Relaxed structures from a DFT study of the gas-phase insertion BCl3 + SiH2 → BCl2SiH2Cl

They can include metastable forms and fragments. Learned potentials proposed many of the starting structures.

A free molecule (1 B, 3 Cl, 2 H and 1 Si atoms, singlet), relaxed in ωB97X-D3(BJ):
7
pbc="F F F"
Cl 1.787 -1.331 -1.009
Si 0.78 -0.162 0.346
H 0.675 -0.906 1.624
H 1.552 1.085 0.562
B -1.06 0.29 -0.336
Cl -1.657 -0.251 -1.872
Cl -2.077 1.275 0.685
